Computed properties of LiCd2GaSe3S (Cc)

This crystal was built from LiCd2GaS4 (I-42m; itself a constructed crystal) by replacing 75% of the S by Se in an ordered pattern, then rearranging the Ga and Cd atoms into a pattern of space group Cc.

Structure relaxed by HSE06 in the program VASP. Relaxed separately: r2SCAN (VASP) and the machine-learned potential PET-OMat-S+D3(BJ).

Computing times, on virtual CPUs of a shared Intel Xeon server
Method | k-points | One run
HSE06 (VASP) | 2×2×2 | 5.1 min on 12 CPUs
r2SCAN (VASP) | 4×4×3 | 4.9 min on 6 CPUs
MS0 (VASP) | 4×4×3 | 9.3 min on 2 CPUs
B1WC (VASP) | 2×2×2 | 3.3 min on 16 CPUs
PET-OMat-S+D3(BJ) | n/a | under 1 s on 1 CPU
One run is the wall time to compute the 16-atom cell from scratch, at fixed geometry with those k-points, plus any analysis of its bands, orbitals and charges, which differs between methods. Semilocal runs correct the energies, forces and stresses of HSE06 (VASP) for a coarse k-mesh, and a single run's time leaves them out.

The formation energy's elemental references include the S8 molecule. The HSE06 k-mesh is coarse, which can put its gap about 0.05 eV off.

Property | HSE06 | r2SCAN | PET-OMat-S+D3(BJ)
Band gap (eV) | 1.46 | 0.91 | n/a
Formation energy (eV/atom) | −0.865 | −0.885 | −0.735
Volume per atom (Å³) | 25.29 | 25.17 | 24.72
Bulk modulus (GPa) | n/a | n/a | 44

In HSE06 the gap is direct in this ordered cell; the valence edge is mainly Se p; the conduction edge is mainly Ga s and Se s. PBEsol in the program GPAW disagrees on the band gap, giving 0.44 eV.

At 0 K, PET-OMat-S+D3(BJ) finds no imaginary vibration at the zone centre. In HSE06 another ordering, of space group Cm, lies 41 meV/atom lower.

The crystal is monoclinic (Cc). Its primitive cell in extended XYZ format, in Å:
16
Lattice="2.9037 2.8938 -6.0201 2.8938 2.9037 6.0201 5.7974 -5.7974 -0.0139" pbc="T T T"
Li 2.998 2.863 5.921
Li 5.839 -0.104 -0.106
Se 4.451 1.462 -1.529
Se 7.23 -1.547 4.484
Se 7.234 -4.34 1.659
Se 7.081 1.306 1.425
Se 10.289 -1.284 1.418
Se 4.34 -1.437 1.666
S 7.314 -1.319 -1.591
S 4.213 1.387 4.436
Cd 8.752 -2.757 -0.01
Cd 8.554 2.843 -0.003
Cd 5.837 -2.835 -3.056
Cd 5.729 2.864 2.971
Ga 5.812 2.923 -2.882
Ga 8.672 -0.014 -2.889